Relaxed structures: F-43m GaP(111)B on Fm-3m RaF2(111)

4 cells of GaP(111)B on 3 of RaF2(111), with [1-10] along [1-21]; the film is strained by +1.3% and +1.3% in the plane and −0.5% along its normal. The learned potential PET-MAD placed the film on the substrate, for up to three pairs of terminations. DFT then relaxed up to 6 Å on each side of the interface, with the rest of the substrate held and the rest of the film rigid, and the same atoms of each slab alone.

The strained slab of F-43m GaP(111)B alone (32 Ga and 32 P atoms), relaxed in r2SCAN+rVV10:
64
Lattice="0 7.7833 0 -6.7406 -3.8917 0 0 0 38.4" pbc="T T F"
Ga -2.009 2.828 7.616
P -4.255 -1.063 8.553
P -0.95 0.996 8.772
P -4.125 2.828 8.772
P -0.95 4.661 8.77
Ga -6.502 2.829 9.18
Ga -6.347 -1.063 9.606
Ga -3.209 0.748 9.607
Ga -3.209 4.909 9.606
P -6.502 2.827 11.691
P -6.498 -1.064 11.936
P -3.135 0.877 11.936
P -3.135 4.777 11.936
Ga -5.392 -3.033 12.629
Ga -1.982 -1.065 12.629
Ga -5.392 0.904 12.629
Ga -2.009 2.827 12.643
P -5.38 -3.013 14.994
P -2.01 -1.067 14.994
P -5.38 0.879 14.994
P -2.01 2.825 14.994
Ga -4.256 -1.067 15.761
Ga -0.886 0.879 15.761
Ga -4.256 2.825 15.761
Ga -0.886 4.77 15.761
P -4.256 -1.067 18.117
P -0.886 0.879 18.117
P -4.256 2.825 18.117
P -0.886 4.771 18.117
Ga -6.503 -1.067 18.884
Ga -3.132 0.879 18.884
Ga -6.503 2.824 18.884
Ga -3.132 4.77 18.884
P -6.503 -1.067 21.24
P -3.133 0.879 21.24
P -6.503 2.825 21.24
P -3.133 4.771 21.24
Ga -5.379 -3.013 22.006
Ga -2.009 -1.067 22.006
Ga -5.379 0.879 22.006
Ga -2.009 2.825 22.006
P -5.38 -3.013 24.363
P -2.01 -1.067 24.363
P -5.38 0.879 24.363
P -2.01 2.825 24.363
Ga -4.256 -1.067 25.13
Ga -0.886 0.879 25.13
Ga -4.256 2.825 25.13
Ga -0.886 4.77 25.13
P -4.258 -1.069 27.482
P -0.891 0.883 27.477
P -4.251 2.823 27.477
P -0.891 4.764 27.478
Ga -6.504 2.823 28.198
Ga -6.513 -1.069 28.28
Ga -3.13 0.883 28.279
Ga -3.13 4.762 28.282
P -6.506 2.819 30.612
P -6.729 -1.071 30.675
P -3.028 1.062 30.673
P -3.028 4.576 30.677
Ga -5.304 -2.877 30.772
Ga -2.171 -1.072 30.771
Ga -5.303 0.733 30.773

The interface (30 F, 32 Ga, 32 P and 15 Ra atoms), relaxed in r2SCAN+rVV10:
109
Lattice="0 7.7833 0 -6.7406 -3.8917 0 0 0 57.6" pbc="T T F"
F -2.258 1.289 7.258
F -4.505 5.181 7.258
F -0.012 5.181 7.258
Ra -2.262 -1.305 8.013
Ra -4.508 2.587 8.013
Ra -0.015 2.587 8.013
F -4.503 -0.006 9.032
F -0.009 -0.006 9.032
F -2.256 3.886 9.032
F -6.739 -1.294 10.787
F -2.245 -1.294 10.787
F -4.492 2.597 10.787
Ra -4.494 0 11.797
Ra 0 0 11.797
Ra -2.247 3.892 11.797
F -4.494 -2.594 12.715
F -2.247 1.297 12.715
F 0 5.189 12.715
F -4.494 0 14.549
F 0 0 14.549
F -2.247 3.892 14.549
Ra -4.494 -2.594 15.466
Ra -2.247 1.297 15.466
Ra 0 5.189 15.466
F -2.247 -1.297 16.384
F -4.494 2.594 16.384
F 0 2.594 16.384
F -4.494 -2.594 18.218
F -2.247 1.297 18.218
F 0 5.189 18.218
Ra -6.714 -1.311 19.137
Ra -4.472 2.578 19.132
Ra -2.226 6.47 19.139
F -4.459 -0.023 20.072
F -6.708 3.868 20.077
F -2.211 3.867 20.061
F -4.358 2.51 21.837
F -6.626 -1.39 21.852
F -2.141 6.424 21.853
Ra -4.36 -0.067 22.793
Ra -6.617 3.807 22.778
Ra -2.119 3.787 22.775
F -6.597 1.22 23.455
F -4.345 5.062 23.547
F -2.083 1.185 23.77
P -4.49 2.551 26.109
P -4.494 -1.444 26.196
P -1.23 4.442 26.211
Ga -6.52 -0.965 27.15
Ga -3.887 0.566 27.13
Ga -6.507 2.072 27.125
Ga -3.412 4.418 27.151
P -3.32 0.527 29.42
P -0.014 2.43 29.436
P -0.008 6.378 29.431
P -3.376 4.41 29.487
Ga -5.601 0.511 30.191
Ga -2.248 2.482 30.21
Ga -5.599 4.403 30.213
Ga -2.247 6.339 30.201
P -5.614 0.522 32.562
P -2.244 2.468 32.562
P -5.614 4.413 32.562
P -2.244 6.359 32.562
Ga -4.49 -1.424 33.329
Ga -1.12 0.522 33.329
Ga -4.49 2.467 33.329
Ga -1.12 4.413 33.329
P -4.491 -1.424 35.685
P -1.12 0.522 35.685
P -4.491 2.468 35.685
P -1.12 4.413 35.685
Ga -6.737 -1.424 36.452
Ga -3.367 0.521 36.452
Ga -6.737 2.467 36.452
Ga -3.367 4.413 36.452
P -6.738 -1.424 38.808
P -3.367 0.522 38.808
P -6.738 2.468 38.808
P -3.367 4.413 38.808
Ga -5.614 0.521 39.575
Ga -2.243 2.467 39.575
Ga -5.614 4.413 39.575
Ga -2.243 6.359 39.575
P -5.614 0.522 41.931
P -2.244 2.468 41.931
P -5.614 4.413 41.931
P -2.244 6.359 41.931
Ga -4.49 -1.424 42.698
Ga -1.12 0.522 42.698
Ga -4.49 2.467 42.698
Ga -1.12 4.413 42.698
P -4.493 2.466 45.028
P -4.549 -1.426 45.066
P -1.092 0.57 45.064
P -1.095 4.365 45.065
Ga -3.358 0.503 45.71
Ga -3.361 4.426 45.71
Ga -0.015 6.359 45.711
Ga -6.739 -1.424 46.112
P -3.373 4.412 48.049
P -3.376 0.519 48.05
P -6.734 2.465 48.054
Ga -2.243 6.359 48.317
P -0.005 2.463 48.651
Ga -5.493 0.735 49.107
Ga -2.503 2.465 49.099
Ga -5.49 4.195 49.104
P -4.493 2.465 50.603

The strained slab of F-43m GaP(111)B alone (32 Ga and 32 P atoms), relaxed in r2SCAN+rVV10:
64
Lattice="0 7.7833 0 -6.7406 -3.8917 0 0 0 38.4" pbc="T T F"
P -4.162 -1.707 6.998
P -4.162 2.295 6.998
P -0.887 4.186 6.998
Ga -6.192 -1.221 7.973
Ga -3.568 0.294 7.973
Ga -6.192 1.81 7.973
Ga -3.07 4.186 7.986
P -6.46 -1.684 10.27
P -3.034 0.294 10.269
P -6.46 2.272 10.269
P -3.071 4.186 10.324
Ga -5.317 0.294 11.032
Ga -1.956 2.255 11.049
Ga -5.3 4.185 11.049
Ga -1.956 6.116 11.049
P -5.318 0.293 13.404
P -1.948 2.239 13.404
P -5.318 4.184 13.404
P -1.948 6.13 13.404
Ga -4.194 -1.653 14.17
Ga -0.824 0.292 14.17
Ga -4.194 2.238 14.17
Ga -0.824 4.184 14.17
P -4.195 -1.653 16.527
P -0.824 0.293 16.527
P -4.195 2.238 16.527
P -0.824 4.184 16.527
Ga -6.441 -1.653 17.293
Ga -3.071 0.292 17.293
Ga -6.441 2.238 17.293
Ga -3.071 4.184 17.293
P -6.442 -1.653 19.65
P -3.071 0.293 19.65
P -6.442 2.239 19.65
P -3.071 4.184 19.65
Ga -5.318 0.292 20.416
Ga -1.947 2.238 20.416
Ga -5.318 4.184 20.416
Ga -1.947 6.13 20.416
P -5.318 0.293 22.773
P -1.948 2.239 22.773
P -5.318 4.184 22.773
P -1.948 6.13 22.773
Ga -4.194 -1.653 23.539
Ga -0.824 0.292 23.539
Ga -4.194 2.238 23.539
Ga -0.824 4.184 23.539
P -4.253 -1.655 25.907
P -0.796 0.341 25.906
P -4.197 2.236 25.869
P -0.799 4.136 25.907
Ga -3.062 0.274 26.551
Ga -6.46 2.238 26.553
Ga -3.065 4.197 26.551
Ga -6.443 -1.653 26.953
P -3.08 0.29 28.892
P -6.438 2.235 28.895
P -3.077 4.183 28.89
Ga -1.946 6.13 29.159
P -6.45 -1.658 29.492
Ga -5.197 0.505 29.948
Ga -2.207 2.236 29.94
Ga -5.194 3.966 29.945
P -4.197 2.235 31.445
